Relaxed surfaces of NaCoTiO4 (P-1)

Miller indices refer to the conventional cell with roughly a = 5.7 Å, b = 11.3 Å, c = 5.0 Å, alpha = 90.0°, beta = 90.1°, gamma = 90.0°. A slab's termination, or an adsorbate's site, needn't be the most stable one. Unless it was free, the lattice is the bulk crystal's, which may come from another functional.

A (010) slab (4 Co, 4 Na, 16 O and 4 Ti atoms), relaxed in r2SCAN with the first 10 atoms held:
28
Lattice="4.9619 0 0 -0.0024 5.6888 0 0 0 26.1468" pbc="T T F"
O 2.571 0.086 11.287
O 0.152 1.553 11.252
O 2.607 2.988 11.266
O 0.072 4.451 11.259
Na 3.505 4.301 13.04
Na 1.6 1.482 13.066
O 4.919 1.344 14.833
O 2.477 5.549 14.825
O 2.434 2.681 14.889
O 4.936 4.098 14.886
Na 2.624 3.046 7.712
O 4.305 0.076 9.204
O 1.793 1.563 9.207
O 4.24 2.984 9.213
O 1.813 4.438 9.208
Co 0.957 0.133 10.215
Ti 3.447 1.412 10.228
Co 3.428 4.402 10.225
Ti 0.933 3.082 10.289
Ti 0.8 5.585 15.708
Co 3.278 1.274 15.865
Co 0.824 2.694 15.887
Ti 3.269 4.02 16.099
O 1.664 1.293 16.869
O 4.163 2.613 16.948
O 1.603 4.123 16.924
O 4.107 5.561 16.904
Na 0.086 1.216 18.387

A (010) slab (4 Co, 4 Na, 16 O and 4 Ti atoms), relaxed in r2SCAN with the first 10 atoms held:
28
Lattice="4.9619 0 0 -0.0024 5.6888 0 0 0 24.3622" pbc="T T F"
Ti 0.937 3.094 10.225
Co 3.431 4.406 10.224
Co 0.955 0.133 10.253
Ti 3.449 1.445 10.252
O 2.571 0.086 11.287
O 0.152 1.553 11.252
O 2.607 2.988 11.266
O 0.072 4.451 11.259
Na 3.505 4.301 13.04
Na 1.6 1.482 13.066
Na 0.829 0.182 7.543
Na 2.761 3.059 7.568
O 4.3 0.087 9.199
O 1.782 1.556 9.165
O 4.246 2.986 9.196
O 1.807 4.454 9.158
O 2.513 0.011 14.718
O 0.016 1.454 14.722
O 2.502 2.835 14.732
O 0.01 4.237 14.78
Co 3.338 1.423 15.705
Co 0.859 2.827 15.726
Ti 0.872 0.049 15.828
Ti 3.362 4.176 16.004
O 4.124 0.037 16.746
O 1.751 1.492 16.684
O 4.234 2.728 16.739
O 1.628 4.231 16.758
